Relaxed structures: R-3m Sr3P2O8(01-15) on Cm ScAl3N4(010) [wurtzite (11-20)]

2 cells of Sr3P2O8(01-15) on 2 of ScAl3N4(010), with [2-1-10] along [001]; the film is strained by +4.3% and −0.5% in the plane and −0.8% along its normal. The learned potential PET-MAD placed the film on the substrate, for up to three pairs of terminations. DFT then relaxed up to 6 Å on each side of the interface, with the rest of the substrate held and the rest of the film rigid, and the same atoms of each slab alone.

The interface (72 Al, 96 N, 96 O, 24 P, 24 Sc and 36 Sr atoms), relaxed in r2SCAN+rVV10:
348
Lattice="5.592 0 0 0.0007 20.2223 0 0 0 50.4" pbc="T T F"
Sc 2.716 4.989 6.91
Sc 2.717 15.1 6.91
N 4.553 9.406 6.991
N 4.553 19.517 6.991
N 4.642 4.471 7.193
N 4.642 14.582 7.193
N 2.857 1.934 7.276
N 2.779 6.927 7.271
N 2.858 12.045 7.276
N 2.779 17.038 7.271
Al 3.014 0.13 7.36
Al 4.407 7.66 7.394
Al 3.014 10.241 7.36
Al 4.408 17.771 7.394
Al 4.484 2.709 7.487
Al 4.484 12.82 7.487
N 1.727 4.414 8.604
Sc 0.026 10.06 8.586
N 1.728 14.525 8.604
Sc 0.026 20.172 8.586
Al 1.829 2.548 8.731
Al 5.574 5.096 8.683
N 0.002 7.06 8.738
Al 1.869 7.601 8.726
N 2.005 9.515 8.724
Al 1.83 12.659 8.731
Al 5.574 15.207 8.683
N 0.002 17.171 8.738
Al 1.869 17.712 8.726
N 2.005 19.626 8.724
N 0.006 2.033 8.781
N 0.006 12.145 8.781
Al 2.841 0.035 10.33
N 2.82 2.008 10.335
N 4.776 4.523 10.327
Sc 2.772 5.04 10.262
N 2.784 7.117 10.35
N 4.581 9.48 10.262
Al 2.841 10.146 10.33
N 2.82 12.119 10.335
N 4.776 14.634 10.327
Sc 2.773 15.152 10.262
N 2.784 17.228 10.35
N 4.581 19.592 10.262
Al 4.686 2.615 10.372
Al 4.636 7.603 10.356
Al 4.686 12.726 10.372
Al 4.636 17.714 10.356
Sc 0.001 -0.002 11.916
N 0.002 2.079 11.916
Al 1.863 2.544 11.916
N 1.758 4.414 11.916
Al 0.037 5.108 11.916
N 0.039 7.068 11.916
Al 1.907 7.681 11.916
N 1.998 9.583 11.916
Sc 0.002 10.11 11.916
N 0.003 12.19 11.916
Al 1.863 12.656 11.916
N 1.758 14.525 11.916
Al 0.037 15.219 11.916
N 0.04 17.179 11.916
Al 1.907 17.792 11.916
N 1.998 19.694 11.916
Al 2.833 0.052 13.517
N 2.835 2.012 13.517
Al 4.702 2.625 13.517
N 4.794 4.527 13.517
Sc 2.797 5.054 13.517
N 2.799 7.134 13.517
Al 4.659 7.6 13.517
N 4.554 9.47 13.517
Al 2.833 10.163 13.517
N 2.835 12.123 13.517
Al 4.703 12.736 13.517
N 4.794 14.639 13.517
Sc 2.798 15.165 13.517
N 2.799 17.245 13.517
Al 4.659 17.711 13.517
N 4.555 19.581 13.517
Sc 0.001 -0.002 15.118
N 0.002 2.079 15.118
Al 1.863 2.544 15.118
N 1.758 4.414 15.118
Al 0.037 5.108 15.118
N 0.039 7.068 15.118
Al 1.907 7.681 15.118
N 1.998 9.583 15.118
Sc 0.002 10.11 15.118
N 0.003 12.19 15.118
Al 1.863 12.656 15.118
N 1.758 14.525 15.118
Al 0.037 15.219 15.118
N 0.04 17.179 15.118
Al 1.907 17.792 15.118
N 1.998 19.694 15.118
Al 2.833 0.052 16.718
N 2.835 2.012 16.718
Al 4.702 2.625 16.718
N 4.794 4.527 16.718
Sc 2.797 5.054 16.718
N 2.799 7.134 16.718
Al 4.659 7.6 16.718
N 4.554 9.47 16.718
Al 2.833 10.163 16.718
N 2.835 12.123 16.718
Al 4.703 12.736 16.718
N 4.794 14.639 16.718
Sc 2.798 15.165 16.718
N 2.799 17.245 16.718
Al 4.659 17.711 16.718
N 4.555 19.581 16.718
Sc 0.001 -0.002 18.319
N 0.002 2.079 18.319
Al 1.863 2.544 18.319
N 1.758 4.414 18.319
Al 0.037 5.108 18.319
N 0.039 7.068 18.319
Al 1.907 7.681 18.319
N 1.998 9.583 18.319
Sc 0.002 10.11 18.319
N 0.003 12.19 18.319
Al 1.863 12.656 18.319
N 1.758 14.525 18.319
Al 0.037 15.219 18.319
N 0.04 17.179 18.319
Al 1.907 17.792 18.319
N 1.998 19.694 18.319
N 2.838 7.088 19.846
Al 2.815 0.051 19.918
N 2.815 2.021 19.931
Al 4.695 2.599 19.917
N 4.792 4.505 19.933
Al 4.67 7.609 19.871
N 4.572 9.488 19.947
Al 2.84 10.169 19.926
N 2.808 12.148 19.931
Al 4.679 12.73 19.874
N 4.769 14.642 19.897
N 2.789 17.203 19.913
Al 4.641 17.716 19.918
N 4.552 19.592 19.946
Sc 2.79 5.006 19.971
Sc 2.766 15.131 19.98
N 0.095 7.051 21.377
Al 1.948 7.638 21.388
N 5.552 12.163 21.412
N 5.561 2.026 21.504
Al 1.816 2.524 21.526
Al 0.035 5.106 21.534
N 2.013 9.546 21.517
Al 1.791 12.653 21.52
Al 5.59 15.228 21.475
N 0.002 17.181 21.536
Al 1.891 17.753 21.503
N 1.932 19.658 21.453
N 1.764 4.398 21.639
Sc 0.012 10.092 21.597
Sc 5.522 20.154 21.631
N 1.732 14.546 21.668
N 2.955 7.014 22.921
Al 4.754 7.533 22.981
Al 4.607 12.626 22.997
N 4.7 14.537 23.026
Al 2.634 0.018 23.107
N 2.795 1.983 23.128
Al 4.661 2.614 23.091
Al 2.84 10.137 23.148
N 2.747 12.094 23.124
N 2.783 17.131 23.113
N 4.757 4.503 23.163
N 4.559 9.381 23.192
Al 4.61 17.682 23.189
N 4.344 19.541 23.223
Sc 2.763 4.979 23.317
Sc 2.765 15.065 23.355
N 0.359 6.86 24.221
Al 1.855 7.764 24.158
N 5.508 11.894 24.349
Al 0.175 15.188 24.328
Al 1.757 17.855 24.514
N 1.496 19.653 24.453
N 5.554 2.118 24.607
Al 1.751 2.439 24.631
Al 0.2 5.137 24.64
Al 1.552 12.512 24.598
N 0.102 16.965 24.647
N 1.975 9.462 24.686
Sc 5.257 0.157 24.803
Sc 5.513 9.963 24.893
N 1.803 4.262 25.133
N 1.608 14.328 25.057
O 2.773 17.851 26.116
O 2.156 1.417 26.31
O 4.891 8.275 26.305
O 1.704 11.614 26.445
O 5.182 5.641 26.512
O 4.582 0.638 26.802
O 4.776 11.01 26.806
O 3.578 15.651 27.053
Sr 2.831 5.239 27.22
P 5.369 7.101 27.154
Sr 2.867 9.403 27.211
P 3.295 1.279 27.349
Sr 0.306 2.996 27.323
Sr 0.615 15.481 27.319
P 0.471 11.563 27.417
P 3.32 17.121 27.363
Sr 0.936 19.355 27.435
Sr 3.354 13.239 27.452
O 1.245 7.282 27.613
O 3.545 2.724 27.831
O 0.258 13.02 27.87
O 4.593 17.74 27.98
O 4.396 7.108 28.362
O 2.141 17.321 28.39
O 2.838 0.395 28.516
O 0.871 10.66 28.593
O 0.407 1.532 29.298
O 1.674 4.506 29.28
O 3.412 11.729 29.357
O 2.15 14.607 29.438
O 4.708 14.796 29.532
O 4.748 4.525 29.557
O 3.258 9.232 29.84
O 0.488 19.3 29.918
Sr 0.432 8.817 30.181
Sr 3.392 18.897 30.227
P 0.493 4.779 30.263
P 3.387 14.928 30.323
Sr 3.208 2.675 30.376
P 3.328 10.665 30.448
Sr 0.522 12.797 30.407
P 0.464 0.54 30.456
Sr 3.317 6.602 30.515
Sr 0.624 16.733 30.528
O 0.593 6.269 30.712
O 3.291 16.397 30.816
O 4.773 0.722 31.32
O 1.726 0.777 31.328
O 4.627 10.782 31.311
O 2.082 10.896 31.345
O 0.655 3.88 31.5
O 3.401 13.995 31.542
O 3.343 5.002 32.264
O 0.547 15.114 32.264
O 2.076 8.035 32.409
O 4.616 8.036 32.409
O 1.82 18.147 32.409
O 4.873 18.146 32.409
O 3.348 2.57 32.932
O 0.552 12.681 32.932
Sr 0.55 2.173 33.262
P 3.346 8.275 33.269
Sr 3.346 12.284 33.262
P 0.55 18.386 33.269
P 3.346 4.031 33.447
Sr 0.552 6.15 33.355
P 0.55 14.142 33.447
Sr 3.348 16.262 33.355
Sr 3.347 0.022 33.451
Sr 0.551 10.133 33.451
O 3.345 9.737 33.779
O 0.549 19.848 33.779
O 2.076 4.266 34.307
O 4.616 4.271 34.306
O 1.82 14.382 34.306
O 4.872 14.377 34.307
O 3.347 7.31 34.458
O 0.551 17.421 34.458
O 0.547 8.524 35.248
O 3.343 18.635 35.248
O 2.076 1.445 35.393
O 4.615 1.447 35.393
O 1.82 11.558 35.393
O 4.873 11.556 35.393
O 0.552 6.092 35.916
O 3.348 16.203 35.916
Sr 3.346 5.694 36.246
Sr 0.55 15.806 36.246
P 3.346 1.685 36.253
Sr 3.348 9.672 36.339
P 0.55 11.797 36.253
Sr 0.552 19.783 36.339
Sr 0.551 3.544 36.435
P 0.55 7.552 36.431
Sr 3.347 13.655 36.435
P 3.346 17.663 36.431
O 3.345 3.148 36.763
O 0.549 13.259 36.763
O 1.82 7.792 37.29
O 4.872 7.788 37.291
O 2.076 17.899 37.291
O 4.617 17.903 37.29
O 3.346 0.721 37.442
O 0.551 10.832 37.442
O 0.547 1.935 38.232
O 3.343 12.046 38.232
O 1.74 5.003 38.393
O 4.791 5.011 38.351
O 1.995 15.123 38.351
O 4.537 15.114 38.393
O 3.375 9.606 38.897
O 0.579 19.717 38.897
Sr 0.57 9.17 39.123
Sr 3.366 19.281 39.123
P 0.457 5.197 39.245
P 3.253 15.308 39.245
P 0.509 0.958 39.411
Sr 3.285 3.128 39.379
P 3.305 11.069 39.411
Sr 0.49 13.239 39.379
Sr 3.326 7.038 39.559
Sr 0.53 17.149 39.559
O 0.434 6.632 39.847
O 3.23 16.743 39.847
O 4.788 1.18 40.2
O 1.992 11.291 40.2
O 1.752 1.196 40.317
O 4.548 11.307 40.317
O 0.414 4.167 40.371
O 3.21 14.278 40.371
O 3.122 5.198 41.142
O 0.326 15.309 41.142
O 1.953 8.613 41.239
O 4.749 18.724 41.239
O 4.44 8.43 41.807
O 1.644 18.541 41.807
O 3.366 2.83 42.042
O 0.57 12.941 42.042
Sr 3.209 0.369 42.156
Sr 0.413 10.48 42.156
Sr 0.425 2.738 42.263
Sr 3.222 12.849 42.263
P 3.277 4.361 42.443
Sr 0.7 6.455 42.439
P 3.031 8.802 42.388
P 0.481 14.473 42.443
Sr 3.496 16.566 42.439
P 0.235 18.913 42.388
O 0.26 0.199 42.796
O 3.057 10.31 42.796
O 4.602 4.697 43.127
O 1.806 14.809 43.127
O 1.991 4.498 43.261
O 4.788 14.609 43.261
O 2.551 7.89 43.494
O 5.348 18.001 43.494

The strained slab of R-3m Sr3P2O8(01-15) alone (96 O, 24 P and 36 Sr atoms), relaxed in r2SCAN+rVV10:
156
Lattice="5.592 0 0 0.0007 20.2223 0 0 0 30.72" pbc="T T F"
O 1.359 7.936 6.712
O 4.148 18.051 6.715
O 4.698 1.217 6.974
O 1.903 11.328 6.975
O 2.088 1.037 7.092
O 4.885 11.148 7.091
O 0.846 5.527 7.426
O 3.641 15.639 7.427
P 3.409 1.366 7.782
P 0.87 7.036 7.823
Sr 3.209 9.373 7.779
P 0.614 11.477 7.783
P 3.663 17.148 7.826
Sr 0.41 19.486 7.78
Sr 0.673 2.991 7.959
Sr 3.482 5.362 8.041
Sr 3.469 13.102 7.959
Sr 0.685 15.473 8.043
O 3.328 2.901 8.181
O 0.532 13.012 8.181
O 5.048 7.413 8.387
O 2.25 17.522 8.393
O 1.941 7.228 8.977
O 4.737 17.34 8.978
O 3.547 0.536 9.089
O 0.75 10.648 9.089
O 0.657 1.577 9.86
O 4.92 4.55 9.908
O 3.455 11.688 9.86
O 2.125 14.659 9.908
O 1.879 4.531 10.042
O 4.675 14.643 10.042
O 3.46 9.214 10.363
O 0.664 19.325 10.364
Sr 0.569 8.803 10.661
Sr 3.365 18.914 10.662
Sr 3.425 2.605 10.85
P 0.567 4.788 10.822
Sr 0.626 12.716 10.85
P 3.363 14.899 10.822
P 0.632 0.532 10.976
P 3.429 10.643 10.976
Sr 3.321 6.657 11.097
Sr 0.527 16.768 11.097
O 0.515 6.263 11.301
O 3.31 16.373 11.301
O 4.941 0.713 11.83
O 2.145 10.824 11.829
O 1.892 0.725 11.864
O 4.688 10.835 11.864
O 0.486 3.862 12.04
O 3.285 13.973 12.04
O 3.344 4.999 12.781
O 0.548 15.11 12.781
O 2.078 8.031 12.926
O 4.617 8.033 12.926
O 1.821 18.144 12.926
O 4.874 18.143 12.926
O 3.349 2.567 13.449
O 0.553 12.678 13.449
Sr 0.551 2.169 13.779
P 3.347 8.272 13.787
Sr 3.347 12.28 13.779
P 0.551 18.383 13.787
Sr 0.553 6.147 13.872
Sr 3.349 16.258 13.872
Sr 3.348 0.018 13.968
P 3.347 4.027 13.964
Sr 0.552 10.13 13.968
P 0.552 14.139 13.964
O 3.346 9.734 14.297
O 0.55 19.845 14.297
O 2.077 4.263 14.825
O 4.617 4.267 14.823
O 1.822 14.378 14.823
O 4.873 14.374 14.825
O 3.348 7.307 14.975
O 0.552 17.418 14.975
O 0.548 8.521 15.765
O 3.345 18.632 15.765
O 2.077 1.442 15.91
O 4.617 1.443 15.91
O 1.821 11.555 15.91
O 4.874 11.553 15.91
O 0.553 6.088 16.433
O 3.35 16.2 16.433
P 3.347 1.682 16.771
Sr 3.347 5.691 16.763
P 0.551 11.793 16.771
Sr 0.552 15.802 16.763
P 0.551 7.549 16.948
Sr 3.349 9.669 16.856
P 3.348 17.66 16.948
Sr 0.553 19.78 16.856
Sr 0.552 3.54 16.952
Sr 3.348 13.651 16.952
O 3.346 3.144 17.281
O 0.55 13.255 17.281
O 1.821 7.789 17.807
O 4.873 7.785 17.809
O 2.078 17.896 17.809
O 4.618 17.9 17.807
O 3.348 0.717 17.959
O 0.552 10.828 17.959
O 0.548 1.931 18.749
O 3.344 12.043 18.749
O 1.742 4.999 18.911
O 4.792 5.008 18.868
O 1.996 15.119 18.868
O 4.538 15.11 18.911
O 3.376 9.603 19.415
O 0.581 19.714 19.415
Sr 0.571 9.166 19.64
Sr 3.368 19.278 19.64
P 0.458 5.194 19.762
P 3.254 15.305 19.762
P 0.51 0.955 19.929
Sr 3.287 3.125 19.896
P 3.306 11.066 19.929
Sr 0.491 13.236 19.896
Sr 3.327 7.035 20.077
Sr 0.532 17.146 20.077
O 0.435 6.629 20.364
O 3.231 16.74 20.364
O 4.789 1.177 20.718
O 1.994 11.288 20.718
O 1.753 1.193 20.834
O 4.55 11.304 20.834
O 0.415 4.163 20.888
O 3.212 14.274 20.888
O 3.123 5.195 21.659
O 0.328 15.306 21.659
O 1.954 8.61 21.756
O 4.75 18.721 21.756
O 4.441 8.426 22.325
O 1.645 18.537 22.325
O 3.367 2.826 22.559
O 0.571 12.937 22.559
Sr 3.21 0.366 22.674
Sr 0.414 10.477 22.674
Sr 0.426 2.735 22.781
Sr 3.223 12.846 22.781
P 3.032 8.799 22.905
P 0.236 18.91 22.905
P 3.278 4.358 22.96
Sr 0.701 6.452 22.956
P 0.483 14.469 22.96
Sr 3.498 16.563 22.956
O 0.261 0.196 23.314
O 3.058 10.307 23.314
O 4.603 4.694 23.645
O 1.807 14.805 23.645
O 1.992 4.494 23.779
O 4.789 14.606 23.779
O 2.553 7.886 24.011
O 5.349 17.998 24.011
